Relaxed point defects in BaO (P63/mmc)

Each is one defect in a periodic cell, named by the atoms that it adds and removes. Nearby atoms may have rearranged, and its site needn't be the most stable one. Unless it was free, the lattice is the bulk crystal's, which may come from another functional.

One interstitial Ag atom (AgBa24O24, charge +3), loosely relaxed in r2SCAN:
49
Lattice="7.5737 0 -6.6163 -3.7868 6.559 -6.6163 3.7868 6.559 6.6163" pbc="T T T"
O 3.743 6.569 -9.93
O 5.665 9.83 -9.872
Ba 3.728 4.391 -8.232
Ba 1.828 7.657 -8.192
Ba 5.626 7.657 -8.185
O 5.61 3.287 -6.587
O 3.756 6.571 -6.594
O 7.522 6.557 -6.586
O 5.675 9.879 -6.577
O -0.026 6.45 -6.504
Ag -1.415 7.945 -6.526
O 1.849 9.785 -6.537
Ba 3.797 2.206 -5.077
Ba 1.88 5.466 -4.922
Ba 5.634 5.471 -4.929
Ba 3.805 8.742 -4.94
Ba 7.535 8.713 -4.91
Ba 5.67 12.041 -4.897
Ba 7.455 2.222 -4.808
Ba -1.905 5.383 -4.773
Ba 0.197 8.87 -4.455
O 1.834 3.343 -3.362
O 3.824 13.06 -3.365
O 7.549 6.544 -3.283
O 3.731 6.551 -3.293
O 9.437 9.759 -3.251
O 5.653 9.882 -3.303
O 5.594 3.279 -3.237
O -0.018 6.569 -3.235
O 1.949 9.941 -3.168
Ba 1.696 0.987 -2.518
Ba 3.727 4.339 -1.653
Ba 5.652 7.644 -1.704
Ba -0.075 4.352 -1.625
Ba 7.566 4.369 -1.641
Ba 1.891 7.593 -1.557
Ba 9.451 7.649 -1.645
Ba 3.765 10.944 -1.639
Ba -0.007 10.992 -1.486
O 0.382 0.243 -0.147
O 1.729 3.32 0.045
O 3.776 6.541 -0.025
O 7.592 6.563 -0.019
O 1.829 9.831 0.049
O 5.646 9.818 -0.008
Ba 5.673 5.396 1.435
Ba 3.681 8.782 1.477
Ba 1.803 5.433 1.672
O 3.583 6.411 3.175

One interstitial Ag atom (AgBa24O24, charge -1), loosely relaxed in r2SCAN:
49
Lattice="7.5737 0 -6.6163 -3.7868 6.559 -6.6163 3.7868 6.559 6.6163" pbc="T T T"
Ag 4.418 6.925 -11.581
O 3.302 6.303 -9.744
Ba 5.623 7.612 -8.456
Ba 3.775 4.291 -8.304
Ba 1.82 7.721 -8.282
O 0.209 6.503 -6.664
O 3.821 6.603 -6.67
O 5.63 9.687 -6.665
O 1.916 3.269 -6.598
O 5.63 3.399 -6.618
Ba -1.19 5.061 -4.997
Ba 2.099 5.456 -5.003
Ba 5.634 5.668 -5.008
Ba -0.081 8.693 -4.96
Ba 3.746 8.732 -5.019
Ba 7.583 8.775 -5.018
Ba 5.502 11.916 -4.959
Ba 3.813 2.183 -4.908
Ba 7.577 3.001 -4.927
O 1.913 3.261 -3.288
O 5.617 3.418 -3.283
O 0.23 6.492 -3.279
O 3.819 6.598 -3.311
O 7.575 6.587 -3.328
O 5.646 9.726 -3.336
O 1.948 9.82 -3.316
Ba 0.045 4.401 -1.652
Ba 1.934 7.661 -1.671
Ba 5.681 7.652 -1.651
Ba 3.847 10.914 -1.737
Ba 3.815 4.411 -1.639
Ba 7.584 4.443 -1.569
Ba 9.39 7.685 -1.617
Ba 0.024 10.835 -1.642
Ba 1.828 1.06 -1.471
O 10.894 6.264 -0.18
O 5.691 3.335 0.008
O 1.955 3.503 -0.033
O -0.005 6.586 -0.016
O 3.834 6.567 0.004
O 7.463 6.584 0.034
O 1.989 9.712 -0.023
Ba 5.65 5.434 1.712
Ba 1.99 5.643 1.694
Ba 3.944 8.606 1.7
O 1.97 9.738 3.311
O 1.948 3.489 3.359
O 3.838 6.568 3.359
O 7.419 6.593 3.354

One interstitial Ag atom (AgBa24O24, atomic moments summing to 0.6 μB), relaxed in r2SCAN:
49
Lattice="7.5737 0 -6.6163 -3.7868 6.559 -6.6163 3.7868 6.559 6.6163" pbc="T T T"
Ag 4.346 6.888 -11.578
O 3.482 6.416 -9.715
Ba 5.639 7.633 -8.375
Ba 3.777 4.322 -8.279
Ba 1.833 7.712 -8.262
O 0.154 6.51 -6.653
O 1.908 3.278 -6.596
O 5.622 3.383 -6.626
O 3.805 6.607 -6.639
O 7.552 6.581 -6.627
O 5.636 9.75 -6.643
Ba -1.238 5.04 -4.996
Ba 2.07 5.458 -4.982
Ba 5.629 5.654 -4.988
Ba -0.058 8.71 -4.963
Ba 3.747 8.742 -4.997
Ba 7.578 8.769 -5.001
Ba 5.519 11.929 -4.96
Ba 3.811 2.175 -4.922
Ba 7.536 2.976 -4.927
O 1.903 3.25 -3.296
O 5.604 3.409 -3.283
O 0.161 6.505 -3.292
O 3.818 6.605 -3.311
O 7.58 6.57 -3.328
O 1.914 9.81 -3.318
O 5.652 9.784 -3.329
Ba 0.039 4.397 -1.654
Ba 1.931 7.639 -1.672
Ba 5.683 7.655 -1.653
Ba 0.02 10.851 -1.663
Ba 3.827 10.897 -1.719
Ba 3.794 4.415 -1.637
Ba 7.562 4.428 -1.587
Ba 9.417 7.671 -1.641
Ba 1.857 1.069 -1.549
O 11.086 6.365 -0.208
O 5.667 3.31 0.011
O 1.931 3.441 -0.02
O 3.843 6.562 0.003
O 7.511 6.56 0.024
O 1.975 9.705 -0.024
Ba 5.657 5.429 1.69
Ba 1.981 5.622 1.674
Ba 3.926 8.609 1.679
O 1.93 3.437 3.344
O 3.835 6.553 3.331
O 7.474 6.563 3.334
O 1.952 9.74 3.319

One interstitial Ag atom (AgBa24O24, charge +2, atomic moments summing to 0.9 μB), loosely relaxed in r2SCAN:
49
Lattice="7.5737 0 -6.6163 -3.7868 6.559 -6.6163 3.7868 6.559 6.6163" pbc="T T T"
O 3.741 6.56 -9.933
O 5.665 9.836 -9.866
Ba 3.73 4.383 -8.228
Ba 1.827 7.668 -8.2
Ba 5.632 7.657 -8.177
O 5.62 3.273 -6.577
O 3.743 6.577 -6.606
O 7.517 6.559 -6.598
O 5.68 9.881 -6.586
O -0.027 6.436 -6.525
Ag -1.418 7.934 -6.528
O 1.846 9.799 -6.533
Ba 3.794 2.207 -5.077
Ba 1.88 5.469 -4.916
Ba 5.634 5.477 -4.937
Ba 3.811 8.737 -4.947
Ba 7.524 8.71 -4.915
Ba 5.666 12.027 -4.893
Ba 7.464 2.225 -4.795
Ba -1.903 5.39 -4.762
Ba 0.183 8.884 -4.451
O 1.82 3.343 -3.353
O 3.839 13.052 -3.364
O 7.539 6.542 -3.282
O 3.737 6.556 -3.291
O 9.432 9.772 -3.253
O 5.655 9.881 -3.307
O 5.607 3.288 -3.242
O -0.016 6.576 -3.25
O 1.953 9.937 -3.165
Ba 1.717 0.987 -2.52
Ba 3.727 4.327 -1.671
Ba 5.654 7.653 -1.705
Ba 9.44 7.667 -1.664
Ba -0.075 4.35 -1.616
Ba 7.561 4.374 -1.645
Ba 1.886 7.595 -1.55
Ba 3.774 10.94 -1.642
Ba -0.001 10.982 -1.496
O 0.37 0.224 -0.131
O 1.73 3.314 0.046
O 3.774 6.534 -0.022
O 7.591 6.563 -0.013
O 5.649 9.811 -0.001
O 1.832 9.831 0.056
Ba 5.672 5.406 1.439
Ba 3.686 8.777 1.484
Ba 1.802 5.436 1.672
O 3.579 6.418 3.198
